Relaxed structures from a DFT study of the aqueous cleavage of the Si-O bond of Si(OH)3-OSi(OH)3 (a cluster model of SiO2) by HF2⁻; 3 further explicit waters

They can include metastable forms and fragments. Learned potentials proposed many of the starting structures.

The reactants' complex (2 F, 13 H, 10 O and 2 Si atoms, charge -1, singlet), relaxed in B3LYP-D4 in a continuum of water:
27
pbc="F F F"
O 2.381 1.03 -1.221
Si 1.593 -0.083 -0.339
O 1.316 0.537 1.158
O 2.557 -1.394 -0.324
O 0.151 -0.463 -1.005
Si -1.477 -0.463 -1.034
O -2.01 -0.063 -2.534
O -2.039 -1.949 -0.68
O -2.092 0.64 -0.007
F -0.711 -3.111 1.26
F 1.396 -3.651 0.5
O -0.315 -0.901 2.701
O 0.868 3.231 -1.652
O -0.417 2.66 0.727
H 1.88 1.863 -1.433
H 0.729 0.001 1.767
H 2.171 -2.249 -0.019
H 0.317 3.176 -0.836
H -1.583 -2.434 0.056
H -1.557 1.431 0.251
H 0.418 -3.415 0.853
H -0.499 -1.74 2.211
H -1.784 -0.649 -3.271
H -1.165 -0.436 2.726
H 0.248 3.083 -2.383
H -0.651 3.283 1.432
H 0.276 2.065 1.095

The products' complex (2 F, 13 H, 10 O and 2 Si atoms, charge -1, singlet), relaxed in B3LYP-D4 in a continuum of water:
27
pbc="F F F"
O -1.279 0.425 -1.339
Si -2.306 0.018 -0.12
O -3.855 0.23 -0.614
O -2.143 1.066 1.124
O -2.095 -1.532 0.322
Si 1.687 1.109 1.441
O 1.298 -0.089 2.443
O 0.4 2.084 1.191
O 2.413 0.692 0.053
F 2.806 1.962 2.23
F -0.055 -2.073 1.733
O -0.157 2.949 -1.243
O 1.172 -3.152 -0.274
O 1.045 -0.868 -1.639
H -0.455 -0.117 -1.476
H -4.205 -0.359 -1.298
H -1.249 1.457 1.26
H 0.735 -0.883 2.147
H 0.304 2.523 0.296
H 1.93 0.131 -0.613
H -1.299 -1.761 0.896
H -0.593 2.084 -1.43
H 0.589 2.998 -1.861
H 2.083 -3.365 -0.02
H 0.742 -2.793 0.552
H 1.372 -0.964 -2.546
H 1.115 -1.77 -1.212

An intermediate (2 F, 13 H, 10 O and 2 Si atoms, charge -1, singlet), relaxed in B3LYP-D4 in a continuum of water:
27
pbc="F F F"
O -0.006 1.609 2.472
Si -0.199 0.108 1.853
O -1.124 -0.748 2.92
O 1.271 -0.629 1.86
O -0.853 0.156 0.398
Si -1.43 -0.388 -1.127
O -2.839 -1.043 -0.49
O -1.373 1.207 -1.706
O -0.049 -1.362 -1.352
F -1.991 -0.901 -2.694
F 0.817 3.532 0.818
O 2.276 0.082 -0.797
O 0.962 -3.006 0.593
O 0.977 2.395 -1.239
H 0.295 2.333 1.872
H -2.061 -0.511 2.993
H 1.273 -1.552 1.497
H -2.903 -0.928 0.468
H -1.65 1.284 -2.63
H -0.055 -1.821 -2.205
H 0.896 3.013 -0.147
H 2.245 -0.027 0.173
H 1.529 -0.486 -1.096
H 0.593 -2.511 -0.179
H 1.78 -3.411 0.268
H 0.073 2.016 -1.436
H 1.548 1.588 -1.086

An intermediate (2 F, 13 H, 10 O and 2 Si atoms, charge -1, singlet), relaxed in B3LYP-D4 in a continuum of water:
27
pbc="F F F"
O -0.3 2.973 0.429
Si 0.633 1.651 0.614
O 2.151 1.978 0.134
O 0.637 1.119 2.147
O -0.019 0.465 -0.376
Si -1.7 0.329 -1.319
O -1.111 -0.985 -2.128
O -1.38 1.889 -1.836
O -2.401 0.133 0.185
F -3.173 0.255 -2.143
F 1.26 -1.532 -0.797
O 3.557 -0.313 -0.184
O -1.122 -0.852 2.429
O 0.521 -2.827 1.411
H -0.785 2.963 -0.426
H 2.802 -0.878 -0.478
H 0.812 -2.418 0.56
H -0.243 -1.347 -1.863
H -2.088 2.275 -2.373
H 0.579 -0.394 -0.513
H -3.364 0.032 0.16
H 2.767 1.201 0.036
H 4.165 -0.286 -0.938
H -1.659 -0.578 1.651
H -0.581 -1.61 2.099
H 0.066 -3.644 1.157
H -0.028 0.4 2.365
